Relaxed structures: F-43m GaAs(110) on P63/mmc WS2(0001)

4 cells of GaAs(110) on 10 of WS2(0001), with [001] along [1-100]; the film is strained by −0.9% and −2.9% in the plane and +1.4% along its normal. The learned potential PET-MAD placed the film on the substrate, for up to three pairs of terminations. DFT then relaxed up to 6 Å on each side of the interface, with the rest of the substrate held and the rest of the film rigid, and the same atoms of each slab alone.

The strained slab of F-43m GaAs(110) alone (48 As and 48 Ga atoms), relaxed in r2SCAN+rVV10:
96
Lattice="0 5.4861 0 -15.837 0 0 0 0 35.84" pbc="T T F"
As -14.041 1.43 6.519
As -10.082 1.43 6.519
As -6.122 1.43 6.519
As -2.163 1.429 6.518
Ga -12.062 2.612 7.205
Ga -8.102 2.612 7.205
Ga -4.143 2.611 7.205
Ga -0.184 2.612 7.205
Ga -14.04 0.301 8.715
Ga -10.081 0.301 8.715
Ga -6.121 0.301 8.715
Ga -2.162 0.301 8.715
As -12.061 4.38 8.836
As -8.101 4.38 8.835
As -4.142 4.38 8.836
As -0.183 4.38 8.835
As -14.04 1.607 10.809
As -10.081 1.607 10.809
As -6.121 1.607 10.809
As -2.162 1.607 10.808
Ga -12.06 3.006 10.857
Ga -8.101 3.006 10.857
Ga -4.141 3.006 10.857
Ga -0.182 3.006 10.857
Ga -14.038 0.279 12.858
Ga -10.079 0.279 12.858
Ga -6.12 0.279 12.858
Ga -2.161 0.279 12.858
As -12.058 4.376 12.858
As -8.099 4.376 12.858
As -4.14 4.376 12.858
As -0.181 4.376 12.858
As -14.038 1.633 14.883
As -10.079 1.633 14.883
As -6.12 1.633 14.883
As -2.16 1.633 14.883
Ga -12.059 3.022 14.883
Ga -8.1 3.022 14.883
Ga -4.14 3.022 14.883
Ga -0.181 3.022 14.883
Ga -14.038 0.279 16.908
Ga -10.079 0.279 16.908
Ga -6.12 0.279 16.908
Ga -2.161 0.279 16.908
As -12.058 4.376 16.908
As -8.099 4.376 16.908
As -4.14 4.376 16.908
As -0.181 4.376 16.908
As -14.038 1.633 18.933
As -10.079 1.633 18.933
As -6.12 1.633 18.933
As -2.16 1.633 18.933
Ga -12.059 3.022 18.933
Ga -8.1 3.022 18.933
Ga -4.14 3.022 18.933
Ga -0.181 3.022 18.933
Ga -14.038 0.279 20.958
Ga -10.079 0.279 20.958
Ga -6.12 0.279 20.958
Ga -2.161 0.279 20.958
As -12.058 4.376 20.957
As -8.099 4.376 20.957
As -4.14 4.376 20.957
As -0.181 4.376 20.957
As -14.038 1.633 22.982
As -10.079 1.633 22.982
As -6.12 1.633 22.982
As -2.16 1.633 22.982
Ga -12.059 3.022 22.983
Ga -8.1 3.022 22.983
Ga -4.14 3.022 22.983
Ga -0.181 3.022 22.983
Ga -14.039 0.263 24.985
Ga -10.08 0.263 24.985
Ga -6.121 0.263 24.985
Ga -2.161 0.263 24.985
As -12.06 4.351 25.025
As -8.101 4.351 25.025
As -4.141 4.351 25.025
As -0.182 4.351 25.025
As -14.042 1.635 27.004
As -10.082 1.635 27.004
As -6.123 1.635 27.004
As -2.164 1.635 27.004
Ga -12.061 3.037 27.121
Ga -8.102 3.037 27.121
Ga -4.143 3.037 27.121
Ga -0.183 3.037 27.121
Ga -14.046 5.354 28.638
Ga -10.086 5.354 28.638
Ga -6.127 5.354 28.638
Ga -2.168 5.354 28.638
As -12.066 4.167 29.317
As -8.107 4.167 29.317
As -4.148 4.167 29.317
As -0.189 4.167 29.317
